Relaxed surfaces of MgFePt6 (Fm-3m)

Miller indices refer to the conventional cell with roughly a = 7.8 Å. A slab's termination, or an adsorbate's site, needn't be the most stable one. Unless it was free, the lattice is the bulk crystal's, which may come from another functional.

A (111) slab (6 Fe, 6 Mg and 36 Pt atoms), relaxed in r2SCAN with the first 16 atoms held:
48
Lattice="5.5291 0 0 0 9.5412 0 0 0 25.5851" pbc="T T F"
Pt 0 1.531 11.666
Fe 2.765 1.531 11.666
Pt 1.382 3.916 11.666
Pt 4.147 3.916 11.666
Fe 0 6.302 11.666
Pt 2.765 6.302 11.666
Pt 1.382 8.687 11.666
Pt 4.147 8.687 11.666
Pt 1.382 2.314 13.919
Pt 4.147 2.314 13.919
Pt 0 4.7 13.919
Mg 2.765 4.7 13.919
Pt 1.382 7.085 13.919
Pt 4.147 7.085 13.919
Mg 0 9.47 13.919
Pt 2.765 9.47 13.919
Pt 1.369 2.375 7.162
Pt 4.16 2.375 7.162
Pt 0 4.74 7.159
Pt 1.395 7.146 7.162
Pt 4.134 7.146 7.162
Pt 2.765 9.511 7.159
Fe 2.765 4.745 7.288
Fe 0 9.516 7.288
Pt 1.386 0.755 9.431
Pt 4.143 0.755 9.431
Mg 0 3.14 9.376
Pt 2.765 3.132 9.43
Pt 1.378 5.525 9.431
Pt 4.151 5.525 9.431
Pt 0 7.903 9.43
Mg 2.765 7.911 9.376
Pt 1.39 0.719 16.154
Pt 4.139 0.719 16.154
Fe 0 3.099 16.208
Pt 2.765 3.092 16.156
Pt 1.375 5.49 16.154
Pt 4.154 5.49 16.154
Pt 0 7.863 16.156
Fe 2.765 7.87 16.208
Pt 0 1.534 18.377
Pt 1.357 3.881 18.376
Pt 4.172 3.881 18.376
Pt 2.765 6.305 18.377
Pt 1.407 8.651 18.376
Pt 4.122 8.651 18.376
Mg 2.765 1.51 18.622
Mg 0 6.28 18.622

A (331) slab (12 Fe, 12 Mg and 72 Pt atoms, net moment 0.9 μB), relaxed in r2SCAN with the first 48 atoms held:
96
Lattice="5.5291 0 0 0 23.9737 0 0 0 27.77" pbc="T T F"
Pt 0 5.653 11.643
Fe 2.765 5.653 11.643
Pt 1.382 11.647 11.643
Pt 4.147 11.647 11.643
Fe 0 17.64 11.643
Pt 2.765 17.64 11.643
Pt 1.382 23.634 11.643
Pt 4.147 23.634 11.643
Pt 1.382 3.443 12.54
Pt 4.147 3.443 12.54
Pt 0 9.437 12.54
Mg 2.765 9.437 12.54
Pt 1.382 15.43 12.54
Pt 4.147 15.43 12.54
Mg 0 21.423 12.54
Pt 2.765 21.423 12.54
Fe 0 1.233 13.437
Pt 2.765 1.233 13.437
Pt 1.382 7.226 13.437
Pt 4.147 7.226 13.437
Pt 0 13.22 13.437
Fe 2.765 13.22 13.437
Pt 1.382 19.213 13.437
Pt 4.147 19.213 13.437
Mg 0 5.016 14.333
Pt 2.765 5.016 14.333
Pt 1.382 11.009 14.333
Pt 4.147 11.009 14.333
Pt 0 17.003 14.333
Mg 2.765 17.003 14.333
Pt 1.382 22.996 14.333
Pt 4.147 22.996 14.333
Pt 1.382 2.806 15.23
Pt 4.147 2.806 15.23
Fe 0 8.799 15.23
Pt 2.765 8.799 15.23
Pt 1.382 14.792 15.23
Pt 4.147 14.792 15.23
Pt 0 20.786 15.23
Fe 2.765 20.786 15.23
Pt 0 0.595 16.127
Mg 2.765 0.595 16.127
Pt 1.382 6.589 16.127
Pt 4.147 6.589 16.127
Mg 0 12.582 16.127
Pt 2.765 12.582 16.127
Pt 1.382 18.575 16.127
Pt 4.147 18.575 16.127
Mg 0 22.586 7.175
Pt 2.765 22.539 7.364
Pt 1.396 20.383 8.139
Pt 4.133 20.383 8.139
Mg 2.765 18.098 8.756
Mg 0 6.321 8.933
Pt 1.392 0.208 8.953
Pt 4.137 0.208 8.953
Pt 0 18.194 9.032
Pt 2.765 6.269 9.141
Pt 1.391 4.111 9.866
Pt 4.138 4.111 9.866
Pt 1.355 16.048 9.903
Pt 4.174 16.048 9.903
Pt 0 22.012 9.906
Fe 2.765 22.026 9.864
Mg 0 13.742 10.538
Mg 2.765 1.886 10.622
Pt 0 1.878 10.667
Pt 1.391 7.859 10.768
Pt 4.138 7.859 10.768
Pt 2.765 13.813 10.832
Pt 1.39 19.82 10.79
Pt 4.139 19.82 10.79
Fe 0 16.344 16.918
Pt 1.379 10.389 16.988
Pt 4.15 10.389 16.988
Pt 2.765 16.402 16.99
Pt 1.395 22.309 17.012
Pt 4.134 22.309 17.012
Pt 0 4.36 17.14
Fe 2.765 4.366 17.1
Pt 1.396 2.181 17.943
Pt 4.133 2.181 17.943
Pt 0 8.192 17.852
Mg 2.765 8.186 17.899
Pt 1.368 14.179 17.908
Pt 4.161 14.179 17.908
Fe 0 23.965 18.567
Pt 2.765 23.953 18.624
Fe 2.765 11.968 18.691
Pt 1.397 5.969 18.829
Pt 4.132 5.969 18.829
Pt 0 12.023 18.807
Pt 1.394 9.841 19.666
Pt 4.136 9.841 19.666
Fe 0 7.667 20.329
Pt 2.765 7.651 20.41

A (211) slab (8 Fe, 8 Mg and 48 Pt atoms, net moment 0.1 μB), relaxed in r2SCAN with the first 24 atoms held:
64
Lattice="5.5291 0 0 0 13.5183 0 0 0 26.2463" pbc="T T F"
Fe 0 6.709 11.135
Pt 2.765 6.709 11.135
Mg 0 13.468 11.135
Pt 2.765 13.468 11.135
Pt 1.382 2.199 11.931
Pt 4.147 2.199 11.931
Pt 1.382 8.958 11.931
Pt 4.147 8.958 11.931
Pt 0 4.448 12.726
Mg 2.765 4.448 12.726
Pt 0 11.207 12.726
Fe 2.765 11.207 12.726
Pt 1.382 6.696 13.521
Pt 4.147 6.696 13.521
Pt 1.382 13.456 13.521
Pt 4.147 13.456 13.521
Fe 0 2.186 14.316
Pt 2.765 2.186 14.316
Mg 0 8.945 14.316
Pt 2.765 8.945 14.316
Pt 1.382 4.435 15.111
Pt 4.147 4.435 15.111
Pt 1.382 11.194 15.111
Pt 4.147 11.194 15.111
Pt 1.411 2.288 7.335
Pt 4.119 2.288 7.335
Pt 1.378 9.128 7.312
Pt 4.151 9.128 7.312
Mg 0 4.558 7.762
Pt 2.765 4.483 7.988
Pt 2.765 11.281 7.969
Fe 0 11.228 8.119
Pt 1.368 6.708 8.703
Pt 4.161 6.708 8.703
Pt 1.366 13.456 8.688
Pt 4.163 13.456 8.688
Pt 0 2.185 9.585
Fe 2.765 2.221 9.575
Pt 0 8.907 9.599
Mg 2.765 8.972 9.564
Pt 1.366 4.485 10.351
Pt 4.163 4.485 10.351
Pt 1.384 11.24 10.376
Pt 4.145 11.24 10.376
Pt 0 6.662 15.876
Fe 2.765 6.665 15.907
Pt 0 13.446 15.88
Mg 2.765 13.446 15.93
Pt 1.368 2.217 16.674
Pt 4.161 2.217 16.674
Pt 1.395 8.946 16.668
Pt 4.134 8.946 16.668
Fe 0 11.117 17.522
Pt 2.765 4.415 17.605
Pt 2.765 11.147 17.578
Mg 0 4.394 17.788
Pt 1.427 6.67 18.217
Pt 4.102 6.67 18.217
Pt 1.401 13.3 18.259
Pt 4.128 13.3 18.259
Fe 2.765 2.02 18.8
Pt 0 1.948 18.977
Pt 0 8.916 18.959
Mg 2.765 8.94 19.127
